Relaxed structures: P4mm PbTiO3(100) on F-43m TmNiSb(100)

5 cells of PbTiO3(100) on 4 of TmNiSb(100), with [02-1] along [01-1]; the film is strained by +1.2% and −4.6% in the plane and +1.4% along its normal. The learned potential PET-MAD placed the film on the substrate, for up to three pairs of terminations. DFT then relaxed up to 6 Å on each side of the interface, with the rest of the substrate held and the rest of the film rigid, and the same atoms of each slab alone.

The interface (32 Ni, 75 O, 25 Pb, 32 Sb, 25 Ti and 32 Tm atoms), relaxed in r2SCAN+rVV10:
221
Lattice="0 8.8151 0 -8.8151 0 0 0 0 57.6" pbc="T T F"
Ni -4.406 2.207 6.891
Ni -8.814 6.614 6.891
Sb -4.411 0.014 8.083
Tm -6.696 2.208 8.11
Tm -2.122 2.207 8.11
Sb -4.41 4.398 8.081
Sb -0.003 4.422 8.083
Tm -6.53 6.614 8.11
Tm -2.289 6.615 8.11
Sb -0.002 8.805 8.081
Ni -6.611 0.003 9.699
Ni -2.204 0.002 9.699
Ni -6.612 4.41 9.699
Ni -2.203 4.411 9.699
Tm -4.409 0.007 11.272
Sb -6.622 2.205 11.268
Sb -2.198 2.204 11.268
Tm -4.409 4.402 11.271
Tm -0.002 4.415 11.272
Sb -6.606 6.612 11.268
Sb -2.214 6.612 11.268
Tm -0.001 8.809 11.271
Ni -4.408 2.204 12.862
Ni 0 2.204 12.862
Ni -4.408 6.611 12.862
Ni 0 6.611 12.862
Sb -4.408 0 14.421
Sb 0 0 14.421
Tm -6.611 2.204 14.421
Tm -2.204 2.204 14.421
Sb -4.408 4.408 14.421
Sb 0 4.408 14.421
Tm -6.611 6.611 14.421
Tm -2.204 6.611 14.421
Ni -6.611 0 15.979
Ni -2.204 0 15.979
Ni -6.611 4.408 15.979
Ni -2.204 4.408 15.979
Tm -4.408 0 17.537
Tm 0 0 17.537
Sb -6.611 2.204 17.537
Sb -2.204 2.204 17.537
Tm -4.408 4.408 17.537
Tm 0 4.408 17.537
Sb -6.611 6.611 17.537
Sb -2.204 6.611 17.537
Ni -4.408 2.204 19.096
Ni 0 2.204 19.096
Ni -4.408 6.611 19.096
Ni 0 6.611 19.096
Sb -4.408 0 20.654
Sb 0 0 20.654
Tm -6.611 2.204 20.654
Tm -2.204 2.204 20.654
Sb -4.408 4.408 20.654
Sb 0 4.408 20.654
Tm -6.611 6.611 20.654
Tm -2.204 6.611 20.654
Ni -6.611 0 22.212
Ni -2.204 0 22.212
Ni -6.611 4.408 22.212
Ni -2.204 4.408 22.212
Tm -4.408 0 23.771
Tm 0 0 23.771
Sb -6.611 2.204 23.771
Sb -2.204 2.204 23.771
Tm -4.408 4.408 23.771
Tm 0 4.408 23.771
Sb -6.611 6.611 23.771
Sb -2.204 6.611 23.771
Ni -4.408 2.204 25.329
Ni 0 2.204 25.329
Ni -4.408 6.611 25.329
Ni 0 6.611 25.329
Tm -6.602 6.629 26.846
Tm -2.216 6.594 26.846
Sb -4.405 0.015 26.947
Tm -6.619 2.205 26.863
Tm -2.2 2.195 26.862
Sb -4.418 4.388 26.936
Sb 0 4.419 26.939
Sb -0.006 8.8 26.943
Ni -6.614 4.416 28.441
Ni -6.614 0.026 28.483
Ni -2.223 4.384 28.466
Ni -2.21 8.8 28.456
Sb -2.097 2.078 29.924
Sb -6.736 2.327 29.924
Sb -6.507 6.573 29.871
Sb -2.381 6.643 29.869
Tm -0.185 4.628 30.218
Tm -8.675 8.604 30.23
Tm -4.545 0.209 30.308
Tm -4.303 4.205 30.274
Ni 0 2.217 31.319
Ni -4.463 6.627 31.33
O -5.184 0.446 32.448
O -3.735 3.902 32.392
O -0.744 4.841 32.403
O -8.028 8.46 32.406
Ti -2.452 5.92 32.789
Ti -6.431 7.577 32.822
Ti -4.528 2.283 32.934
O -1.703 7.555 33.007
Ti -1.052 0.599 33.101
O -2.684 1.338 33.103
O -6.228 3.137 33.122
Ti -7.907 4.038 33.112
O -7.037 5.784 33.084
O -0.022 2.256 33.186
O -4.297 6.586 33.15
Pb -5.31 5.014 34.679
Pb -3.775 8.425 34.736
O -4.396 2.254 34.831
O -2.442 5.581 34.792
O -6.24 7.779 34.757
O -0.697 0.409 34.942
Pb -1.916 3.171 34.939
O -8.11 4.083 34.941
Pb -7.208 1.435 34.966
Pb -0.151 6.705 34.983
O -4.362 6.671 36.699
O -2.607 1.388 36.795
Ti -4.557 2.285 36.846
O -6.158 3.142 36.811
O -3.457 3.991 36.847
O -6.994 5.804 36.807
Ti -2.763 5.792 36.818
O -1.696 7.503 36.819
Ti -6.298 7.58 36.833
O -5.226 0.493 36.859
Ti -1.026 0.52 36.874
O -8.764 2.245 36.855
Ti -8.062 4.068 36.88
O -0.852 4.921 36.92
O -7.886 8.439 36.893
O -0.782 0.479 38.81
Pb -7.357 1.446 38.809
O -4.308 2.242 38.81
Pb -2.067 3.209 38.809
O -7.835 4.005 38.81
Pb -5.593 4.972 38.809
O -2.545 5.768 38.81
Pb -0.304 6.735 38.809
O -6.071 7.531 38.81
Pb -3.83 8.498 38.809
O -5.195 0.473 40.783
Ti -1.042 0.516 40.781
O -2.581 1.402 40.785
O -8.721 2.236 40.783
Ti -4.568 2.279 40.781
O -6.107 3.165 40.785
Ti -8.094 4.042 40.781
O -3.432 3.999 40.783
O -0.818 4.928 40.785
O -6.958 5.763 40.783
Ti -2.805 5.805 40.781
O -4.344 6.691 40.785
O -1.669 7.526 40.783
Ti -6.331 7.568 40.781
O -7.87 8.454 40.785
O -0.782 0.479 42.76
Pb -7.357 1.446 42.759
O -4.308 2.242 42.76
Pb -2.067 3.209 42.759
O -7.835 4.005 42.76
Pb -5.593 4.972 42.759
O -2.545 5.768 42.76
Pb -0.304 6.735 42.759
O -6.071 7.531 42.76
Pb -3.83 8.498 42.759
O -5.195 0.473 44.733
Ti -1.042 0.516 44.731
O -2.581 1.402 44.736
O -8.721 2.236 44.733
Ti -4.568 2.279 44.731
O -6.107 3.165 44.736
Ti -8.094 4.042 44.731
O -3.432 3.999 44.733
O -0.818 4.928 44.736
O -6.958 5.763 44.733
Ti -2.805 5.805 44.731
O -4.344 6.691 44.736
O -1.669 7.526 44.733
Ti -6.331 7.568 44.731
O -7.87 8.454 44.736
O -0.78 0.497 46.686
Pb -7.351 1.403 46.661
O -4.306 2.26 46.686
Pb -2.062 3.166 46.661
O -7.832 4.024 46.686
Pb -5.588 4.929 46.661
O -2.543 5.787 46.686
Pb -0.299 6.692 46.661
O -6.069 7.55 46.686
Pb -3.825 8.455 46.661
O -5.183 0.469 48.698
Ti -1.035 0.518 48.715
O -2.585 1.439 48.683
O -8.709 2.232 48.698
Ti -4.561 2.281 48.715
O -6.111 3.202 48.683
Ti -8.087 4.044 48.715
O -3.42 3.995 48.698
O -0.822 4.965 48.683
O -6.946 5.758 48.698
Ti -2.798 5.807 48.715
O -4.348 6.728 48.683
O -1.657 7.521 48.698
Ti -6.324 7.57 48.715
O -7.874 8.491 48.683
O -0.767 0.473 50.58
Pb -7.493 1.438 50.551
O -4.293 2.236 50.58
Pb -2.204 3.201 50.551
O -7.819 3.999 50.58
Pb -5.73 4.964 50.551
O -2.53 5.762 50.58
Pb -0.441 6.727 50.551
O -6.056 7.525 50.58
Pb -3.967 8.49 50.551

The strained slab of P4mm PbTiO3(100) alone (75 O, 25 Pb and 25 Ti atoms), relaxed in r2SCAN+rVV10:
125
Lattice="0 8.8151 0 -8.8151 0 0 0 0 32" pbc="T T F"
O -5.262 0.503 7.144
O -2.615 1.409 7.191
O -8.787 2.259 7.204
O -6.125 3.179 7.177
O -0.819 4.907 7.235
O -4.378 6.684 7.207
O -1.708 7.553 7.179
O -7.91 8.441 7.226
Ti -4.564 2.175 7.335
Ti -8.055 3.936 7.347
O -3.483 4.062 7.253
O -7.006 5.825 7.263
Ti -2.797 5.812 7.347
Ti -1.04 0.468 7.351
Ti -6.309 7.575 7.356
Pb -1.96 3.148 8.926
Pb -5.447 4.873 8.888
Pb -0.144 6.61 8.908
O -0.869 0.503 9.166
Pb -7.281 1.345 9.182
O -4.409 2.223 9.155
O -7.893 3.986 9.169
O -2.611 5.834 9.17
O -6.118 7.611 9.177
Pb -3.731 8.409 9.208
O -2.629 1.378 11.138
O -0.865 4.908 11.144
O -4.375 6.694 11.132
O -7.901 8.455 11.129
O -5.231 0.485 11.162
Ti -1.071 0.475 11.188
O -8.759 2.241 11.163
Ti -4.584 2.269 11.183
O -6.155 3.133 11.152
Ti -8.118 4.02 11.176
O -3.493 4.013 11.166
O -7.019 5.775 11.173
Ti -2.816 5.761 11.174
Ti -6.356 7.511 11.186
O -1.734 7.546 11.185
O -0.801 0.467 13.116
Pb -7.375 1.433 13.115
O -4.327 2.23 13.116
Pb -2.086 3.196 13.115
O -7.853 3.993 13.116
Pb -5.612 4.959 13.115
O -2.564 5.756 13.116
Pb -0.323 6.722 13.115
O -6.09 7.519 13.116
Pb -3.849 8.485 13.115
O -5.214 0.461 15.089
Ti -1.061 0.503 15.087
O -2.6 1.39 15.091
O -8.74 2.224 15.089
Ti -4.587 2.266 15.087
O -6.126 3.153 15.091
Ti -8.113 4.029 15.087
O -3.451 3.987 15.089
O -0.837 4.916 15.091
O -6.977 5.75 15.089
Ti -2.824 5.792 15.087
O -4.363 6.679 15.091
O -1.688 7.513 15.089
Ti -6.35 7.555 15.087
O -7.889 8.442 15.091
O -0.801 0.467 17.066
Pb -7.375 1.433 17.066
O -4.327 2.23 17.066
Pb -2.086 3.196 17.066
O -7.853 3.993 17.066
Pb -5.612 4.959 17.066
O -2.564 5.756 17.066
Pb -0.323 6.722 17.066
O -6.09 7.519 17.066
Pb -3.849 8.485 17.066
O -5.214 0.461 19.04
Ti -1.061 0.503 19.038
O -2.6 1.39 19.042
O -8.74 2.224 19.04
Ti -4.587 2.266 19.038
O -6.126 3.153 19.042
Ti -8.113 4.029 19.038
O -3.451 3.987 19.04
O -0.837 4.916 19.042
O -6.977 5.75 19.04
Ti -2.824 5.792 19.038
O -4.363 6.679 19.042
O -1.688 7.513 19.04
Ti -6.35 7.555 19.038
O -7.889 8.442 19.042
O -0.799 0.485 20.992
Pb -7.37 1.39 20.967
O -4.325 2.248 20.992
Pb -2.081 3.153 20.967
O -7.851 4.011 20.992
Pb -5.607 4.916 20.967
O -2.562 5.774 20.992
Pb -0.318 6.679 20.967
O -6.088 7.537 20.992
Pb -3.844 8.442 20.967
O -5.202 0.457 23.004
Ti -1.053 0.506 23.021
O -2.604 1.427 22.989
O -8.728 2.22 23.004
Ti -4.58 2.269 23.021
O -6.13 3.189 22.989
Ti -8.105 4.032 23.021
O -3.439 3.983 23.004
O -0.841 4.952 22.989
O -6.965 5.746 23.004
Ti -2.816 5.795 23.021
O -4.367 6.715 22.989
O -1.676 7.509 23.004
Ti -6.343 7.558 23.021
O -7.893 8.479 22.989
O -0.785 0.461 24.886
Pb -7.512 1.425 24.857
O -4.312 2.224 24.886
Pb -2.223 3.189 24.857
O -7.838 3.987 24.886
Pb -5.749 4.952 24.857
O -2.549 5.75 24.886
Pb -0.46 6.715 24.857
O -6.075 7.513 24.886
Pb -3.986 8.478 24.857

The interface (32 Ni, 75 O, 25 Pb, 32 Sb, 25 Ti and 32 Tm atoms), relaxed in r2SCAN+rVV10:
221
Lattice="0 8.8151 0 -8.8151 0 0 0 0 57.6" pbc="T T F"
Ni -4.406 2.207 6.814
Ni -8.814 6.614 6.814
Sb -4.411 0.014 8.006
Tm -6.696 2.208 8.033
Tm -2.122 2.207 8.034
Sb -4.41 4.398 8.004
Sb -0.003 4.422 8.006
Tm -6.53 6.614 8.034
Tm -2.289 6.615 8.033
Sb -0.002 8.805 8.004
Ni -6.611 0.003 9.622
Ni -2.204 0.002 9.622
Ni -6.612 4.41 9.622
Ni -2.203 4.411 9.622
Tm -4.409 0.007 11.195
Sb -6.622 2.205 11.191
Sb -2.198 2.204 11.191
Tm -4.409 4.402 11.195
Tm -0.002 4.415 11.195
Sb -6.606 6.612 11.191
Sb -2.214 6.612 11.191
Tm -0.001 8.809 11.195
Ni -4.408 2.204 12.786
Ni 0 2.204 12.786
Ni -4.408 6.611 12.786
Ni 0 6.611 12.786
Sb -4.408 0 14.344
Sb 0 0 14.344
Tm -6.611 2.204 14.344
Tm -2.204 2.204 14.344
Sb -4.408 4.408 14.344
Sb 0 4.408 14.344
Tm -6.611 6.611 14.344
Tm -2.204 6.611 14.344
Ni -6.611 0 15.902
Ni -2.204 0 15.902
Ni -6.611 4.408 15.902
Ni -2.204 4.408 15.902
Tm -4.408 0 17.46
Tm 0 0 17.46
Sb -6.611 2.204 17.46
Sb -2.204 2.204 17.46
Tm -4.408 4.408 17.46
Tm 0 4.408 17.46
Sb -6.611 6.611 17.46
Sb -2.204 6.611 17.46
Ni -4.408 2.204 19.019
Ni 0 2.204 19.019
Ni -4.408 6.611 19.019
Ni 0 6.611 19.019
Sb -4.408 0 20.577
Sb 0 0 20.577
Tm -6.611 2.204 20.577
Tm -2.204 2.204 20.577
Sb -4.408 4.408 20.577
Sb 0 4.408 20.577
Tm -6.611 6.611 20.577
Tm -2.204 6.611 20.577
Ni -6.611 0 22.135
Ni -2.204 0 22.135
Ni -6.611 4.408 22.135
Ni -2.204 4.408 22.135
Tm -4.408 0 23.694
Tm 0 0 23.694
Sb -6.611 2.204 23.694
Sb -2.204 2.204 23.694
Tm -4.408 4.408 23.694
Tm 0 4.408 23.694
Sb -6.611 6.611 23.694
Sb -2.204 6.611 23.694
Ni -4.408 2.204 25.252
Ni 0 2.204 25.252
Ni -4.408 6.611 25.252
Ni 0 6.611 25.252
Sb -4.402 0.01 26.767
Tm -6.613 2.238 26.776
Tm -2.19 2.252 26.809
Tm -6.607 6.575 26.781
Tm -2.206 6.568 26.81
Sb -0.004 8.806 26.764
Sb -8.81 4.413 26.947
Sb -4.402 4.402 26.93
Ni -6.618 0.004 28.254
Ni -2.202 0.004 28.295
Ni -6.606 4.406 28.436
Ni -2.174 4.413 28.568
Tm -4.43 0.108 29.819
Sb -6.635 2.219 29.817
Sb -6.662 6.588 29.83
Tm -8.801 8.704 29.819
Sb -2.029 2.155 29.919
Sb -2.365 6.674 29.917
Tm -4.342 4.21 30.349
Tm -0.107 4.701 30.612
Ni -4.679 6.838 31.313
Ni -8.566 1.994 31.43
O -4.22 3.72 32.495
Pb -5.084 1.493 32.795
O -0.451 5.085 32.82
O -7.523 1.772 33.016
Pb -1.664 2.753 33.051
Pb -6.41 4.84 33.054
Pb -2.884 6.467 33.121
O -5.496 7.072 33.051
Pb -8.577 8.326 33.154
O -2.155 8.768 33.176
O -5.701 2.672 34.805
Ti -0.393 5.405 34.811
O -7.451 6.125 34.848
O -6.615 0.039 34.938
Ti -7.521 1.979 34.932
O -4.901 5.282 34.932
Ti -5.688 7.289 34.904
Ti -2.308 0.215 34.989
O -0.406 0.889 34.977
O -3.168 1.832 34.96
O -8.426 3.549 35.004
O -2.237 4.429 34.998
O -1.182 7.06 34.982
Ti -3.977 3.719 35.13
O -3.9 7.921 35.124
O -7.434 1.762 36.944
O -4.013 3.53 36.947
O -0.388 5.258 36.944
Pb -8.451 8.242 36.925
Pb -4.976 1.135 36.981
Pb -1.247 3.003 36.968
Pb -6.685 4.801 36.96
Pb -3.075 6.508 36.979
O -5.731 7.028 36.956
O -2.133 8.776 36.984
O -6.618 0.001 38.92
Ti -2.205 0.226 38.916
O -0.4 0.852 38.918
O -3.091 1.764 38.92
Ti -7.494 1.988 38.916
O -5.689 2.615 38.918
O -8.381 3.527 38.92
Ti -3.968 3.752 38.916
O -2.163 4.378 38.918
O -4.854 5.29 38.92
Ti -0.442 5.515 38.916
O -7.452 6.141 38.918
O -1.329 7.053 38.92
Ti -5.731 7.278 38.916
O -3.926 7.904 38.918
Pb -4.898 1.251 40.894
O -7.457 1.729 40.895
Pb -1.372 3.014 40.894
O -3.931 3.492 40.895
Pb -6.661 4.777 40.894
O -0.405 5.255 40.895
Pb -3.135 6.54 40.894
O -5.694 7.018 40.895
Pb -8.424 8.303 40.894
O -2.168 8.781 40.895
O -6.618 0.001 42.87
Ti -2.205 0.226 42.866
O -0.4 0.852 42.868
O -3.091 1.764 42.87
Ti -7.494 1.988 42.866
O -5.689 2.615 42.868
O -8.381 3.527 42.87
Ti -3.968 3.752 42.866
O -2.163 4.378 42.868
O -4.854 5.29 42.87
Ti -0.442 5.515 42.866
O -7.452 6.141 42.868
O -1.329 7.053 42.87
Ti -5.731 7.278 42.866
O -3.926 7.904 42.868
Pb -4.898 1.251 44.844
O -7.457 1.729 44.845
Pb -1.372 3.014 44.844
O -3.931 3.492 44.845
Pb -6.661 4.777 44.844
O -0.405 5.255 44.845
Pb -3.135 6.54 44.844
O -5.694 7.018 44.845
Pb -8.424 8.303 44.844
O -2.168 8.781 44.845
O -6.62 0.017 46.815
Ti -2.184 0.227 46.775
O -0.422 0.877 46.787
O -3.094 1.78 46.815
Ti -7.473 1.99 46.775
O -5.711 2.64 46.787
O -8.383 3.543 46.815
Ti -3.947 3.753 46.775
O -2.185 4.403 46.787
O -4.857 5.306 46.815
Ti -0.421 5.517 46.775
O -7.474 6.166 46.787
O -1.331 7.069 46.815
Ti -5.71 7.279 46.775
O -3.948 7.929 46.787
O -2.209 0.012 48.78
O -7.499 1.775 48.78
O -3.973 3.538 48.78
O -0.447 5.301 48.78
O -5.736 7.064 48.78
Pb -4.802 1.151 48.914
Pb -1.276 2.914 48.914
Pb -6.565 4.677 48.914
Pb -3.039 6.44 48.914
Pb -8.328 8.203 48.914
Ti -2.163 0.207 50.603
Ti -7.453 1.97 50.603
Ti -3.927 3.733 50.603
Ti -0.401 5.496 50.603
Ti -5.69 7.259 50.603
O -6.624 0.011 50.748
O -0.449 0.889 50.74
O -3.098 1.774 50.748
O -5.738 2.652 50.74
O -8.387 3.537 50.748
O -2.212 4.415 50.74
O -4.861 5.3 50.748
O -7.501 6.178 50.74
O -1.335 7.063 50.748
O -3.975 7.941 50.74

The strained slab of P4mm PbTiO3(100) alone (75 O, 25 Pb and 25 Ti atoms), relaxed in r2SCAN+rVV10:
125
Lattice="0 8.8151 0 -8.8151 0 0 0 0 30.72" pbc="T T F"
O -7.405 1.721 6.52
O -3.961 3.515 6.52
O -0.555 5.315 6.519
Pb -2.891 6.655 6.548
O -5.793 7.069 6.519
O -2.143 8.786 6.52
Pb -4.812 1.379 6.56
Pb -1.325 3.159 6.56
Pb -6.505 4.921 6.564
Pb -8.229 8.415 6.557
O -6.66 0.018 8.432
Ti -2.16 0.234 8.368
O -0.375 0.861 8.409
O -3.12 1.789 8.388
Ti -7.473 1.996 8.376
O -5.675 2.611 8.421
O -8.43 3.554 8.356
Ti -3.95 3.752 8.389
O -2.175 4.371 8.432
O -4.929 5.307 8.382
Ti -0.41 5.515 8.388
O -7.47 6.147 8.4
O -1.397 7.065 8.435
Ti -5.677 7.289 8.375
O -3.921 7.924 8.394
Pb -4.85 1.254 10.442
O -7.473 1.76 10.414
O -3.954 3.512 10.417
O -0.424 5.266 10.417
Pb -3.069 6.559 10.442
O -5.713 7.031 10.416
Pb -8.362 8.316 10.437
O -2.183 8.806 10.417
Pb -1.329 3.016 10.45
Pb -6.607 4.79 10.45
O -6.614 0.019 12.371
Ti -2.201 0.244 12.367
O -0.396 0.87 12.369
O -3.087 1.782 12.371
Ti -7.49 2.007 12.367
O -5.685 2.633 12.369
O -8.377 3.545 12.371
Ti -3.964 3.77 12.367
O -2.159 4.396 12.369
O -4.851 5.308 12.371
Ti -0.438 5.533 12.367
O -7.448 6.16 12.369
O -1.325 7.071 12.371
Ti -5.727 7.296 12.367
O -3.922 7.923 12.369
Pb -4.894 1.269 14.345
O -7.453 1.747 14.346
Pb -1.368 3.032 14.345
O -3.927 3.51 14.346
Pb -6.657 4.795 14.345
O -0.401 5.273 14.346
Pb -3.131 6.558 14.345
O -5.69 7.036 14.346
Pb -8.42 8.321 14.345
O -2.164 8.799 14.346
O -6.614 0.019 16.322
Ti -2.201 0.244 16.317
O -0.396 0.87 16.32
O -3.087 1.782 16.322
Ti -7.49 2.007 16.317
O -5.685 2.633 16.32
O -8.377 3.545 16.322
Ti -3.964 3.77 16.317
O -2.159 4.396 16.32
O -4.851 5.308 16.322
Ti -0.438 5.533 16.317
O -7.448 6.16 16.32
O -1.325 7.071 16.322
Ti -5.727 7.296 16.317
O -3.922 7.923 16.32
Pb -4.894 1.269 18.296
O -7.453 1.747 18.297
Pb -1.368 3.032 18.296
O -3.927 3.51 18.297
Pb -6.657 4.795 18.296
O -0.401 5.273 18.297
Pb -3.131 6.558 18.296
O -5.69 7.036 18.297
Pb -8.42 8.321 18.296
O -2.164 8.799 18.297
Ti -2.18 0.245 20.227
O -0.418 0.895 20.239
Ti -7.469 2.009 20.227
O -5.707 2.658 20.239
Ti -3.943 3.772 20.227
O -2.181 4.421 20.239
Ti -0.417 5.535 20.227
O -7.47 6.184 20.239
Ti -5.706 7.298 20.227
O -3.944 7.947 20.239
O -6.616 0.035 20.266
O -3.09 1.798 20.266
O -8.379 3.562 20.266
O -4.853 5.324 20.266
O -1.327 7.088 20.266
O -2.205 0.03 22.231
O -7.495 1.793 22.231
O -3.969 3.556 22.231
O -0.443 5.319 22.231
O -5.732 7.082 22.231
Pb -4.798 1.169 22.366
Pb -1.272 2.932 22.366
Pb -6.561 4.695 22.366
Pb -3.035 6.458 22.366
Pb -8.324 8.221 22.366
Ti -2.159 0.225 24.054
Ti -7.449 1.988 24.054
Ti -3.923 3.751 24.054
Ti -0.397 5.514 24.054
Ti -5.686 7.277 24.054
O -6.62 0.029 24.2
O -0.445 0.907 24.192
O -3.094 1.792 24.2
O -5.734 2.671 24.192
O -8.383 3.555 24.2
O -2.208 4.434 24.192
O -4.857 5.318 24.2
O -7.497 6.197 24.192
O -1.331 7.081 24.2
O -3.971 7.96 24.192
